Relaxed structures from a DFT study of these cases:
- interstitial F in TaN (P-62m)
- a neutral N vacancy in TaN (P-62m)
- F trapped at a vacancy of N in TaN (P-62m)
- a neutral Ta vacancy in TaN (P-62m); the lowest of the inequivalent Ta sites
- F trapped at a vacancy of Ta in TaN (P-62m); the lowest of the inequivalent Ta sites
- F migration by the interstitial mechanism in TaN (P-62m); on the way F takes a site of N and pushes that atom out

They can include metastable forms, forms that only their symmetry keeps from distorting, and reference structures, such as a clean host or a free molecule. Many lattices were held, and may come from another functional. Learned potentials proposed many of the starting structures, and made any amorphous part.

A supercell (1 F, 48 N and 48 Ta atoms), relaxed in r2SCAN:
97
Lattice="5.2104 -9.0247 0 -5.2104 -9.0247 0 0 0 -11.6517" pbc="T T T"
N -1.002 -7.29 -11.638
Ta 0.011 -15.043 -10.196
Ta -0.003 -12.029 -10.197
Ta -2.615 -10.561 -10.197
Ta 2.605 -10.527 -10.197
Ta -2.635 -7.648 -10.196
Ta 2.637 -7.527 -10.197
Ta 0.126 -6.062 -10.197
F -1.962 -5.625 -10.195
Ta -0.007 -3.016 -10.196
N -1.002 -7.29 -8.755
N -1.012 -16.281 -8.736
N 1.56 -15.297 -8.7
Ta -2.59 -13.533 -8.733
N -0.551 -13.534 -8.737
N 1.558 -11.725 -8.719
N -1.03 -10.8 -8.735
N 4.181 -10.798 -8.737
N -3.173 -9.047 -8.729
Ta 0.013 -9.042 -8.735
N 2.056 -9.021 -8.734
N 1.61 -6.283 -8.732
N -0.555 -4.488 -8.7
N 1.578 -2.752 -8.737
Ta -0.005 -0.008 -8.734
Ta 2.565 -13.463 -8.631
Ta -0.002 -15.043 -7.277
Ta -0.01 -12.022 -7.274
Ta -2.611 -10.538 -7.278
Ta 2.603 -10.518 -7.274
Ta -2.602 -7.52 -7.281
Ta 2.614 -7.516 -7.278
Ta 0.002 -6.022 -7.282
Ta 0 -3.003 -7.277
N -1.019 -16.28 -5.823
Ta -2.601 -13.536 -5.826
N -0.558 -13.534 -5.824
Ta 2.601 -13.524 -5.821
N 1.573 -11.751 -5.814
N -1.03 -10.789 -5.824
N 4.186 -10.792 -5.825
Ta -5.208 -9.025 -5.825
N -3.167 -9.024 -5.827
Ta 0.003 -9.023 -5.825
N 2.047 -9.015 -5.824
N -1.022 -7.256 -5.829
N -3.625 -6.278 -5.824
N 1.584 -6.278 -5.828
N -0.562 -4.514 -5.824
N 1.58 -2.746 -5.823
Ta 0.001 -15.041 -4.371
Ta -0.008 -12.022 -4.371
Ta -2.612 -10.53 -4.371
Ta 2.602 -10.523 -4.371
Ta -2.604 -7.517 -4.371
Ta 2.607 -7.511 -4.371
Ta 0 -6.02 -4.371
Ta -0.004 -3.004 -4.371
N -1.019 -16.28 -2.918
Ta -2.601 -13.536 -2.915
N -0.558 -13.534 -2.917
Ta 2.601 -13.524 -2.92
N 1.573 -11.751 -2.927
N -1.03 -10.789 -2.917
N 4.186 -10.792 -2.917
Ta -5.208 -9.025 -2.916
N -3.166 -9.024 -2.914
Ta 0.003 -9.023 -2.916
N 2.047 -9.016 -2.918
N -1.022 -7.256 -2.913
N -3.624 -6.278 -2.917
N 1.584 -6.278 -2.914
N -0.562 -4.514 -2.918
N 1.581 -2.746 -2.919
Ta -0.002 -15.043 -1.464
Ta -0.01 -12.023 -1.468
Ta -2.611 -10.539 -1.464
Ta 2.603 -10.518 -1.468
Ta -2.602 -7.52 -1.461
Ta 2.615 -7.516 -1.464
Ta 0.002 -6.022 -1.46
Ta 0 -3.004 -1.464
Ta 2.566 -13.463 -0.108
N -1.012 -16.282 -0.005
N 1.56 -15.297 -0.04
Ta -2.59 -13.533 -0.008
N -0.551 -13.534 -0.005
N 1.558 -11.726 -0.023
N -1.029 -10.8 -0.006
N 4.181 -10.798 -0.005
N -3.173 -9.047 -0.012
Ta 0.013 -9.042 -0.007
N 2.056 -9.022 -0.007
N 1.61 -6.284 -0.01
N -0.554 -4.488 -0.041
N 1.578 -2.752 -0.004
Ta -0.005 -0.008 -0.007

A supercell (1 F, 47 N and 48 Ta atoms), relaxed in r2SCAN:
96
Lattice="5.2104 -9.0247 0 -5.2104 -9.0247 0 0 0 -11.6517" pbc="T T T"
Ta 0.006 -15.058 -10.194
Ta -0.009 -12.035 -10.194
Ta 2.589 -10.527 -10.198
Ta -2.603 -7.505 -10.198
Ta 2.611 -7.532 -10.193
Ta 0.005 -6.014 -10.193
Ta -2.557 -10.453 -10.129
Ta -0.095 -3.009 -10.129
Ta -2.609 -13.529 -8.754
N 1.57 -2.725 -8.751
N 1.582 -15.303 -8.738
N -0.565 -13.54 -8.74
N 1.577 -11.768 -8.739
N -1.011 -10.793 -8.715
N 4.162 -10.792 -8.716
Ta -5.204 -9.031 -8.737
N -3.154 -9.004 -8.716
Ta 0.002 -9.022 -8.736
N 2.042 -9.023 -8.737
N -1.022 -7.252 -8.739
N 4.192 -7.265 -8.739
N 1.586 -6.278 -8.74
Ta -2.605 -4.512 -8.736
N -0.567 -4.523 -8.715
Ta -0.004 -15.044 -7.282
Ta -0.001 -12.037 -7.279
Ta -2.608 -10.534 -7.272
Ta 2.593 -10.529 -7.278
Ta -2.605 -7.508 -7.278
Ta 2.604 -7.517 -7.282
Ta 0.002 -6.023 -7.279
Ta -0.001 -3.006 -7.272
N 1.578 -15.302 -5.827
Ta -2.605 -13.535 -5.827
N -0.565 -13.54 -5.827
Ta 2.605 -13.536 -5.827
N 1.578 -11.77 -5.827
N -1.022 -10.795 -5.827
N 4.182 -10.792 -5.827
Ta -5.209 -9.024 -5.827
N -3.164 -9.021 -5.827
Ta 0.002 -9.022 -5.827
N 2.043 -9.021 -5.827
N -1.022 -7.254 -5.827
N 4.187 -7.258 -5.827
N 1.586 -6.279 -5.827
N -0.561 -4.515 -5.827
N 1.579 -2.741 -5.827
Ta -0.004 -15.044 -4.371
Ta -0.001 -12.037 -4.374
Ta -2.608 -10.534 -4.381
Ta 2.593 -10.529 -4.375
Ta -2.605 -7.508 -4.375
Ta 2.604 -7.517 -4.371
Ta 0.002 -6.023 -4.374
Ta -0.001 -3.006 -4.381
N 1.582 -15.303 -2.915
Ta -2.609 -13.529 -2.9
N -0.565 -13.54 -2.913
N 1.577 -11.768 -2.914
N -1.012 -10.793 -2.938
N 4.162 -10.792 -2.937
Ta -5.204 -9.031 -2.916
N -3.154 -9.004 -2.937
Ta 0.002 -9.022 -2.917
N 2.042 -9.023 -2.916
N -1.022 -7.252 -2.914
N 4.192 -7.265 -2.914
N 1.586 -6.278 -2.913
Ta -2.606 -4.512 -2.917
N -0.567 -4.523 -2.938
N 1.57 -2.726 -2.902
Ta 0.006 -15.058 -1.46
Ta -0.008 -12.035 -1.459
Ta -2.557 -10.453 -1.524
Ta 2.589 -10.527 -1.455
Ta -2.603 -7.505 -1.455
Ta 2.611 -7.532 -1.46
Ta 0.005 -6.015 -1.46
Ta -0.096 -3.009 -1.524
Ta -2.544 -13.637 -0.001
N -0.543 -13.564 -0.001
N 1.575 -11.777 -0.001
N -1.062 -10.806 -0.001
Ta -5.198 -9.042 -0.001
N -3.15 -9.045 -0.001
Ta -0.003 -9.034 -0.001
N 2.04 -9.032 -0.001
N -1.013 -7.254 -0.001
N 4.195 -7.272 -0.001
N -3.621 -6.282 -0.001
N 1.596 -6.308 -0.001
Ta -2.594 -4.514 -0.001
N -0.529 -4.483 -0.001
F 1.616 -2.8 -0.004
N -1.016 -1.792 -0.001

A supercell (1 F, 47 N and 48 Ta atoms), relaxed in r2SCAN:
96
Lattice="5.2104 -9.0247 0 -5.2104 -9.0247 0 0 0 -11.6517" pbc="T T T"
N -0.595 -4.499 -11.639
F 1.333 -4.436 -10.266
Ta 0.004 -15.056 -10.197
Ta 0 -12.032 -10.193
Ta -2.583 -10.543 -10.188
Ta 2.576 -10.499 -10.198
Ta -2.623 -7.544 -10.199
Ta 2.605 -7.5 -10.202
Ta -0.09 -6.084 -10.2
Ta -0.123 -2.916 -10.188
N -1.02 -16.278 -8.738
Ta -2.524 -13.513 -8.654
N -0.513 -13.537 -8.719
Ta 2.595 -13.537 -8.732
N 1.583 -11.76 -8.734
N -3.618 -11.736 -8.698
N -1.016 -10.806 -8.723
N 4.156 -10.77 -8.72
Ta -5.207 -9.019 -8.738
N -3.166 -9.023 -8.726
Ta -0.002 -9.037 -8.734
N 2.037 -9.005 -8.737
N -1.035 -7.274 -8.737
N -3.63 -6.287 -8.735
N 1.602 -6.27 -8.721
N -0.59 -4.519 -8.745
Ta 0.008 -15.049 -7.274
Ta 0.01 -12.03 -7.271
Ta -2.608 -10.528 -7.274
Ta 2.596 -10.52 -7.277
Ta -2.61 -7.522 -7.278
Ta 2.602 -7.51 -7.283
Ta -0.003 -6.019 -7.284
Ta -0.005 -3.002 -7.279
Ta -2.59 -13.533 -5.824
N -0.543 -13.54 -5.813
N 1.587 -11.767 -5.823
N -1.022 -10.794 -5.824
N 4.184 -10.789 -5.829
Ta -5.208 -9.023 -5.826
N -3.166 -9.026 -5.821
Ta 0.004 -9.024 -5.826
N 2.043 -9.017 -5.824
N -1.022 -7.26 -5.827
N 4.187 -7.256 -5.827
N -3.624 -6.285 -5.823
N 1.583 -6.273 -5.826
Ta -2.602 -4.514 -5.827
N -0.56 -4.513 -5.83
N 1.579 -2.744 -5.824
Ta 0.005 -15.051 -4.369
Ta 0.004 -12.032 -4.371
Ta -2.608 -10.535 -4.369
Ta 2.603 -10.528 -4.372
Ta -2.603 -7.523 -4.369
Ta 2.605 -7.512 -4.371
Ta -0.001 -6.022 -4.372
Ta -0.006 -3.005 -4.374
Ta -2.601 -13.517 -2.905
N -0.546 -13.541 -2.925
N 1.589 -11.768 -2.918
N -1.022 -10.802 -2.917
N 4.176 -10.789 -2.922
Ta -5.202 -9.033 -2.914
N -3.162 -9.031 -2.916
Ta -0.001 -9.032 -2.914
N 2.04 -9.016 -2.92
N -1.02 -7.262 -2.908
N 4.193 -7.264 -2.914
N -3.622 -6.288 -2.915
N 1.586 -6.269 -2.916
Ta -2.597 -4.516 -2.917
N -0.561 -4.518 -2.925
N 1.565 -2.732 -2.945
Ta 0.009 -15.06 -1.464
Ta 0.008 -12.029 -1.469
Ta 2.598 -10.514 -1.461
Ta -2.609 -7.538 -1.458
Ta 2.612 -7.516 -1.461
Ta 0.004 -6.004 -1.459
Ta -0.021 -3.008 -1.458
Ta -2.601 -10.567 -1.448
Ta -2.497 -13.498 -0.124
N -1.009 -16.297 -0.003
N -0.505 -13.554 -0.026
Ta 2.588 -13.541 -0.011
N 1.58 -11.763 -0.007
N -1.024 -10.813 -0.002
N 4.155 -10.792 -0.014
Ta -5.188 -9.06 -0.003
N -3.141 -9.067 0
Ta -0.002 -9.04 -0.009
N 2.036 -9.012 -0.004
N -1.031 -7.274 -0.011
N -3.626 -6.301 -0.007
N 1.617 -6.277 -0.044

A supercell (1 F, 48 N and 47 Ta atoms), relaxed in r2SCAN:
96
Lattice="5.2104 -9.0247 0 -5.2104 -9.0247 0 0 0 -11.6517" pbc="T T T"
Ta 0.001 -18.035 -11.623
N -1.022 -16.264 -11.642
N -0.558 -13.534 -11.642
N 1.587 -11.768 -11.625
N -3.588 -11.738 -11.613
N 4.155 -10.689 -11.559
N -3.629 -6.302 -11.638
Ta -2.586 -4.558 -11.579
N -0.552 -4.611 -11.544
Ta -0.003 -3.006 -10.294
Ta 0.004 -15.038 -10.191
Ta 0.013 -12.031 -10.193
Ta -2.589 -10.537 -10.194
Ta 2.6 -10.507 -10.182
Ta -2.611 -7.53 -10.194
Ta 2.605 -7.505 -10.194
Ta 0 -6.043 -10.18
N -1.022 -16.274 -8.737
Ta -2.603 -13.529 -8.738
N -0.559 -13.534 -8.739
N 1.59 -11.772 -8.729
N -1.012 -10.797 -8.732
Ta -5.208 -9.021 -8.734
N -3.167 -9.03 -8.732
Ta 0.005 -9.028 -8.737
N 2.043 -9.012 -8.73
N -1.029 -7.267 -8.729
N -3.63 -6.289 -8.73
N 1.591 -6.274 -8.729
Ta -2.6 -4.52 -8.734
N -0.56 -4.51 -8.741
N 1.576 -2.747 -8.75
N -1.015 -1.763 -8.747
Ta -0.003 -15.04 -7.282
Ta 0.005 -12.032 -7.282
Ta -2.608 -10.54 -7.282
Ta 2.613 -10.528 -7.282
Ta -2.61 -7.525 -7.282
Ta 2.606 -7.508 -7.282
Ta -0.004 -6.015 -7.282
Ta 0.001 -3.001 -7.282
N -1.022 -16.274 -5.827
Ta -2.603 -13.529 -5.826
N -0.559 -13.533 -5.825
N 1.59 -11.772 -5.835
N -1.012 -10.797 -5.832
Ta -5.208 -9.021 -5.83
N -3.168 -9.03 -5.832
Ta 0.005 -9.028 -5.828
N 2.043 -9.012 -5.835
N -1.029 -7.267 -5.835
N -3.63 -6.289 -5.834
N 1.591 -6.274 -5.835
Ta -2.599 -4.52 -5.83
N -0.56 -4.51 -5.823
N 1.576 -2.747 -5.814
N -1.015 -1.763 -5.817
Ta 0.003 -15.038 -4.373
Ta 0.013 -12.031 -4.371
Ta -2.589 -10.537 -4.37
Ta 2.6 -10.506 -4.383
Ta -2.611 -7.53 -4.37
Ta 2.605 -7.505 -4.37
Ta 0 -6.043 -4.384
Ta -0.003 -3.005 -4.27
N -3.589 -11.738 -2.952
N 4.155 -10.689 -3.006
Ta -2.586 -4.558 -2.985
N -0.552 -4.611 -3.02
Ta 0.001 -18.035 -2.941
N -1.022 -16.264 -2.922
Ta -2.613 -13.506 -2.911
N -0.558 -13.534 -2.922
N 1.587 -11.768 -2.939
N -1.01 -10.796 -2.907
N -3.169 -9.046 -2.902
Ta 0.003 -9.025 -2.913
N 2.044 -9.002 -2.912
N -1.024 -7.272 -2.908
N -3.629 -6.302 -2.926
N 1.581 -6.26 -2.906
Ta -0.003 -15.032 -1.456
Ta 0.027 -12.029 -1.456
Ta -2.635 -10.604 -1.456
Ta 2.694 -10.46 -1.456
Ta -2.605 -7.531 -1.456
Ta 2.6 -7.497 -1.456
Ta -0.014 -5.956 -1.456
F -1.791 -3.364 -1.456
Ta -2.613 -13.506 -0.001
N -1.01 -10.796 -0.005
N -3.169 -9.046 -0.011
Ta 0.003 -9.025 0.001
N 2.044 -9.002 -0.001
N -1.024 -7.272 -0.004
N 1.581 -6.26 -0.007
